Relaxed surfaces of AlGa7As4Sb4 (P-42m)

Miller indices refer to the conventional cell with roughly a = 5.9 Å, c = 11.7 Å. A slab's termination, or an adsorbate's site, needn't be the most stable one. Unless it was free, the lattice is the bulk crystal's, which may come from another functional.

A (102) slab (3 Al, 12 As, 21 Ga and 12 Sb atoms), relaxed in r2SCAN+rVV10 with the first 16 atoms held:
48
Lattice="5.8867 0 0 0 16.6204 0 0 0 24.9645" pbc="T T F"
Ga 2.943 14.373 11.295
Ga 2.943 2.055 11.443
Ga 2.943 10.365 11.443
As 1.472 12.364 11.365
Sb 1.471 16.526 11.372
Sb 1.471 4.205 11.515
As 1.472 8.367 11.522
Ga 2.943 6.358 11.592
As 4.414 10.28 13.442
Ga 0 12.288 13.373
Sb 4.416 14.442 13.448
Al 0 8.281 13.521
Ga 0 16.591 13.521
Sb 4.416 2.119 13.594
As 4.414 6.281 13.6
Ga 0 4.273 13.669
Sb 1.218 4.124 6.832
Sb 1.263 8.458 6.996
As 1.314 16.428 7.102
As 1.387 12.443 7.258
Ga 2.403 1.92 7.641
Ga 2.52 6.253 7.642
Ga 2.65 10.475 7.894
Ga 2.538 14.477 7.872
Ga 5.873 16.461 9.192
Sb 4.428 2.036 9.272
Ga 0.074 4.186 9.25
Al 0.047 12.405 9.325
As 4.472 14.42 9.336
Sb 4.428 6.309 9.414
Ga 0.106 8.428 9.411
As 4.481 10.406 9.492
As 1.53 8.238 15.476
Sb 1.486 12.334 15.55
As 1.527 4.223 15.635
Ga 2.983 6.239 15.633
Ga 3.048 10.213 15.557
Ga 3.021 14.459 15.715
Sb 1.487 16.611 15.69
Ga 2.936 2.185 15.776
Al 5.475 4.17 17.095
Ga 5.593 8.161 17.089
Ga 5.352 0.101 17.327
Ga 5.467 12.394 17.324
As 4.309 6.2 17.712
As 4.262 2.21 17.864
Sb 4.211 10.189 17.969
Sb 4.164 14.52 18.134

A (103) slab (8 Al, 32 As, 56 Ga and 32 Sb atoms), relaxed in r2SCAN+rVV10:
128
Lattice="11.7734 0 0 0 21.2015 0 0 0 27.3091" pbc="T T F"
As 10.6 2.013 7.308
As 3.708 1.652 7.365
Sb 1.176 12.884 7.361
Sb 4.014 6.173 7.73
Sb 10.305 6.462 7.701
Sb 8.058 12.181 7.745
Al 1.175 1.477 7.836
Ga 1.85 10.368 7.88
Ga 4.897 3.707 8.099
Ga 11.35 4.127 8.232
As 7.354 16.524 8.393
As 1.443 16.646 8.438
Ga 0.099 8.548 8.461
Ga 2.71 14.562 8.633
Ga 8.679 14.533 8.755
As 7.426 20.533 8.801
Ga 5.446 7.928 8.987
Sb 4.339 10.291 8.992
Sb 10.08 10.593 9.141
Ga 8.953 1.316 9.177
As 1.504 20.585 9.247
Ga 8.543 18.441 9.326
Ga 2.726 18.44 9.384
Sb 7.314 3.516 9.451
Ga 3.084 1.291 9.704
Ga 6.129 12.223 9.672
Ga 0.054 12.461 9.752
Ga 8.889 5.738 9.909
Sb 1.526 3.62 9.977
As 4.59 14.175 10.138
Ga 2.946 5.867 10.17
As 10.437 14.371 10.385
Al 6.019 16.189 10.446
Al 0.149 16.308 10.524
Sb 7.41 7.802 10.691
Sb 1.377 7.926 10.746
As 4.62 18.22 10.88
As 10.389 18.21 10.912
Ga 6.145 20.256 10.919
Ga 11.727 20.277 11.164
Ga 3.028 9.895 11.276
Ga 8.828 9.958 11.337
Sb 10.27 1.217 11.461
Sb 4.668 1.125 11.684
As 1.533 11.855 11.665
Ga 6.085 3.341 11.811
As 7.358 11.865 11.809
Ga 11.751 3.288 12.051
Ga 3.033 13.772 12.091
Sb 10.227 5.375 12.247
Ga 8.851 13.836 12.231
Sb 4.484 5.398 12.29
As 1.601 15.781 12.456
As 7.375 15.807 12.51
Ga 3.041 17.769 12.824
Ga 5.997 7.441 12.9
Ga 11.746 7.425 12.875
Ga 8.897 17.756 12.879
As 4.501 9.429 13.212
As 10.325 9.429 13.232
Sb 1.518 19.859 13.246
Sb 7.42 19.886 13.197
Ga 8.889 0.814 13.621
Al 0.023 11.394 13.576
Ga 3.002 0.774 13.688
Al 5.91 11.395 13.733
Sb 1.534 2.903 14.113
Sb 7.404 2.93 14.063
As 4.438 13.361 14.077
As 10.388 13.36 14.097
Ga 3.01 5.034 14.43
Ga 0.11 15.348 14.409
Ga 5.859 15.365 14.434
Ga 8.928 5.02 14.485
As 1.488 6.982 14.799
As 7.487 7.009 14.853
Sb 10.37 17.391 15.019
Ga 2.964 8.954 15.078
Sb 4.34 17.414 15.062
Ga 8.92 9.018 15.218
Ga 5.865 19.502 15.258
As 1.471 10.924 15.5
Ga 0.198 19.449 15.498
Sb 10.555 0.463 15.625
As 7.42 10.935 15.644
Sb 4.384 0.371 15.848
Ga 2.941 12.831 15.972
Ga 8.914 12.894 16.033
Ga 5.84 2.513 16.145
Ga 0.258 2.534 16.39
As 4.502 4.579 16.397
As 10.507 4.569 16.43
Sb 7.263 14.864 16.563
Sb 1.524 14.987 16.618
Al 6.035 6.482 16.785
Al 0.132 6.6 16.863
As 4.55 8.418 16.924
Ga 8.833 16.923 17.14
As 10.477 8.614 17.171
Sb 7.413 19.169 17.332
Ga 3.002 17.052 17.4
Ga 8.97 0.297 17.605
Ga 5.94 10.328 17.557
Ga 0.242 10.567 17.637
Ga 8.612 4.35 17.925
Sb 1.428 19.273 17.858
Ga 2.656 4.348 17.983
Ga 3.067 0.272 18.132
As 7.39 2.205 18.062
Sb 4.193 12.196 18.168
Sb 10.225 12.498 18.317
Ga 11.332 14.862 18.322
As 1.54 2.257 18.508
Ga 2.793 8.256 18.554
Ga 8.596 8.228 18.676
Ga 5.986 14.242 18.848
As 7.33 6.143 18.871
As 1.468 6.265 18.916
Ga 5.463 18.662 19.078
Ga 10.784 19.083 19.21
Ga 7.737 12.421 19.429
Al 7.062 0.111 19.473
Sb 2.171 10.608 19.565
Sb 4.418 16.328 19.608
Sb 9.901 16.616 19.579
Sb 7.063 9.905 19.949
As 9.595 21.138 19.945
As 4.714 20.776 20.001

A (110) slab (3 Al, 12 As, 21 Ga and 12 Sb atoms), relaxed in r2SCAN+rVV10 with the first 16 atoms held:
48
Lattice="8.325 0 0 0 11.7314 0 0 0 24.6872" pbc="T T F"
As 0 1.356 11.303
As 4.163 1.356 11.304
Ga 2.081 2.723 11.303
Ga 6.244 2.723 11.303
Sb 0 7.434 11.304
Sb 4.163 7.434 11.303
Ga 2.081 9.008 11.303
Ga 6.244 9.008 11.303
Al 0 0 13.385
Ga 4.163 0 13.385
Sb 2.08 4.297 13.385
Sb 6.245 4.297 13.385
Ga 0 5.866 13.385
Ga 4.163 5.866 13.385
As 2.082 10.376 13.385
As 6.243 10.376 13.385
Sb 0 7.334 6.781
Sb 4.163 7.331 6.791
As 0 1.124 7.021
As 4.163 1.138 7.029
Ga 2.078 2.32 7.575
Ga 6.247 2.32 7.575
Ga 2.08 8.596 7.68
Ga 6.246 8.596 7.68
Ga 0 5.97 9.084
Ga 4.163 5.963 9.087
Ga 0 0.018 9.221
Al 4.163 0.016 9.213
Sb 2.079 4.366 9.185
Sb 6.246 4.366 9.185
As 2.08 10.398 9.299
As 6.245 10.398 9.299
As 0 1.442 15.392
As 4.163 1.442 15.397
Sb 0 7.429 15.503
Sb 4.163 7.426 15.508
Ga 2.083 9.025 15.487
Ga 6.242 9.025 15.487
Ga 2.081 2.811 15.571
Ga 6.244 2.811 15.571
Al 4.163 11.348 16.983
Ga 0 11.36 16.998
Ga 0 5.413 17.161
Ga 4.163 5.41 17.165
As 2.076 10.229 17.647
As 6.249 10.229 17.647
Sb 2.08 4.065 17.93
Sb 6.245 4.065 17.93

A (001) slab (1 Al, 4 As, 7 Ga and 4 Sb atoms), relaxed in r2SCAN+rVV10 with the first 6 atoms held:
16
Lattice="5.8867 0 0 0 5.8867 0 0 0 26.0114" pbc="T T F"
As 4.414 1.472 11.65
As 1.472 4.414 11.65
Al 0 0 13.006
Ga 2.943 2.943 13.006
As 1.472 1.472 14.361
As 4.414 4.414 14.361
Ga 0 0 8.493
Sb 1.75 1.75 8.578
Sb 4.137 4.137 8.578
Ga 2.943 0 10.253
Ga 0 2.943 10.253
Ga 2.943 0 15.759
Ga 0 2.943 15.759
Sb 4.693 1.193 17.434
Sb 1.193 4.693 17.434
Ga 2.943 2.943 17.517

A (110) slab (6 Al, 24 As, 42 Ga and 24 Sb atoms), relaxed in r2SCAN+rVV10:
96
Lattice="8.325 0 0 0 23.4628 0 0 0 26.7694" pbc="T T F"
Sb 0 7.483 6.776
Sb 4.163 7.495 6.796
As 0 1.197 6.96
As 4.163 1.21 6.977
Ga 2.075 2.331 7.515
Ga 6.25 2.331 7.515
Ga 2.073 8.677 7.72
Ga 6.252 8.677 7.72
Sb 2.08 15.821 8.854
Sb 6.245 15.821 8.854
Ga 0 6.027 9.048
As 2.081 22.028 8.992
As 6.244 22.028 8.992
Sb 2.079 4.445 9.097
Sb 6.246 4.445 9.097
Ga 4.163 6.019 9.051
Ga 0 23.361 9.115
Al 4.163 23.376 9.119
As 2.075 10.46 9.38
As 6.25 10.46 9.38
Ga 0 17.2 9.622
Ga 4.163 17.197 9.616
Ga 0 11.606 9.904
Al 4.163 11.589 9.903
As 0 1.46 11.127
As 4.163 1.467 11.121
Ga 2.083 20.859 11.071
Ga 6.242 20.859 11.071
Ga 2.076 2.826 11.226
Ga 6.249 2.826 11.226
Ga 2.088 14.671 11.245
Ga 6.237 14.671 11.245
Sb 0 19.254 11.226
Sb 4.163 19.251 11.214
Sb 0 7.492 11.285
Sb 4.163 7.49 11.284
Ga 2.082 9.048 11.561
Ga 6.243 9.048 11.561
As 0 13.298 11.555
As 4.163 13.285 11.552
Ga 4.163 0.11 13.148
Al 0 0.11 13.162
As 2.082 22.195 13.217
As 6.243 22.195 13.217
Sb 2.082 4.401 13.344
Sb 6.244 4.401 13.344
Ga 0 17.697 13.342
Ga 4.163 17.7 13.336
Ga 0 5.965 13.427
Ga 4.163 5.968 13.433
Sb 2.082 16.132 13.426
Sb 6.244 16.132 13.426
As 2.082 10.464 13.552
As 6.243 10.464 13.552
Al 0 11.841 13.608
Ga 4.163 11.841 13.621
As 0 1.567 15.215
As 4.163 1.553 15.218
Ga 2.082 20.78 15.209
Ga 6.243 20.78 15.209
Ga 2.088 2.939 15.525
Ga 6.237 2.939 15.525
Sb 0 7.522 15.544
Ga 2.076 14.558 15.544
Ga 6.249 14.558 15.544
Sb 0 19.223 15.485
Sb 4.163 19.221 15.486
Sb 4.163 7.52 15.555
As 0 13.192 15.642
As 4.163 13.199 15.648
Ga 2.083 9.127 15.698
Ga 6.242 9.127 15.698
Ga 0 23.338 16.865
Al 4.163 23.32 16.866
Ga 0 5.469 17.148
Ga 4.163 5.466 17.154
As 2.075 22.191 17.389
As 6.25 22.191 17.389
Ga 0 11.63 17.655
Al 4.163 11.644 17.65
Sb 2.079 16.176 17.673
Sb 6.246 16.176 17.673
Ga 0 17.758 17.721
Ga 4.163 17.75 17.718
As 2.081 10.296 17.778
As 6.244 10.296 17.778
Sb 2.08 4.09 17.915
Sb 6.245 4.09 17.915
Ga 2.073 20.409 19.049
Ga 6.252 20.409 19.049
Ga 2.075 14.062 19.255
Ga 6.25 14.062 19.255
As 0 12.928 19.81
As 4.163 12.941 19.792
Sb 0 19.215 19.994
Sb 4.163 19.226 19.974

A (102) slab (6 Al, 24 As, 42 Ga and 24 Sb atoms), relaxed in r2SCAN+rVV10:
96
Lattice="11.7734 0 0 0 16.6204 0 0 0 27.042" pbc="T T F"
Sb 1.272 4.114 6.743
Sb 1.319 8.494 6.985
As 1.341 16.365 7.119
As 1.419 12.417 7.374
Ga 2.315 1.887 7.586
Ga 2.474 6.258 7.562
Ga 2.648 10.46 7.968
Ga 2.494 14.45 7.974
Sb 10.127 2.015 8.798
Sb 10.16 6.401 8.969
Sb 4.49 1.998 9.081
Ga 11.617 4.196 9.071
As 10.265 14.323 9.143
Ga 11.565 16.417 9.13
Sb 4.52 6.331 9.231
As 10.293 10.399 9.3
Ga -0.001 8.448 9.387
Al 11.742 12.377 9.433
As 4.449 14.392 9.48
As 4.494 10.392 9.605
Ga 5.805 4.146 9.71
Ga 5.666 16.441 9.822
Ga 5.858 8.421 9.985
Al 5.723 12.412 10.061
Ga 9.106 2.065 11.166
Sb 1.492 4.235 11.226
Ga 9.078 14.338 11.236
Ga 9.113 6.371 11.337
Sb 1.454 16.557 11.25
Ga 2.986 2.078 11.379
As 1.549 8.325 11.424
Ga 9.1 10.35 11.39
As 1.513 12.323 11.445
Sb 7.609 4.203 11.505
Ga 3.036 6.353 11.547
Ga 2.885 14.367 11.545
Sb 7.617 16.525 11.455
As 7.591 8.354 11.634
As 7.579 12.349 11.565
Ga 2.958 10.329 11.671
Sb 4.509 2.12 13.513
Sb 10.414 2.115 13.458
Ga 0.145 4.276 13.484
As 4.537 6.291 13.525
As 10.432 6.278 13.467
Al 0.133 8.275 13.453
As 10.424 10.27 13.517
Ga 0.096 12.278 13.46
Sb 10.395 14.441 13.529
Ga 0.131 16.585 13.498
Ga 6.017 16.597 13.544
Ga 5.983 4.283 13.582
Al 6.019 8.286 13.589
As 4.545 10.283 13.575
Ga 6.031 12.285 13.558
Sb 4.527 14.446 13.584
Ga 8.845 6.232 15.371
As 1.704 8.207 15.408
Ga 8.772 2.194 15.497
As 1.693 4.212 15.477
Ga 8.923 10.208 15.495
Sb 1.722 12.358 15.537
Sb 1.73 0.036 15.587
As 7.399 4.239 15.597
As 7.436 8.236 15.618
Ga 3.213 6.211 15.652
Ga 3.226 10.19 15.705
Ga 8.873 14.483 15.663
Sb 7.341 0.004 15.792
Ga 3.192 2.223 15.806
Sb 7.379 12.326 15.816
Ga 3.22 14.496 15.876
Al 11.61 4.149 16.981
Ga 11.745 8.14 17.057
Ga 11.553 0.12 17.22
Ga 11.692 12.415 17.332
As 10.381 6.169 17.437
As 10.336 2.169 17.562
Al 5.856 4.184 17.609
As 4.407 6.163 17.742
Ga 5.886 8.113 17.655
Sb 10.406 10.23 17.811
Ga 5.679 0.144 17.912
As 4.379 2.238 17.899
Ga 5.731 12.365 17.971
Sb 10.377 14.563 17.961
Sb 4.273 10.16 18.073
Sb 4.241 14.546 18.244
Ga 8.381 2.111 19.068
Ga 8.535 6.101 19.074
Ga 8.361 10.303 19.48
Ga 8.202 14.674 19.456
As 7.306 4.144 19.668
As 7.228 0.196 19.923
Sb 7.205 8.067 20.057
Sb 7.159 12.447 20.299
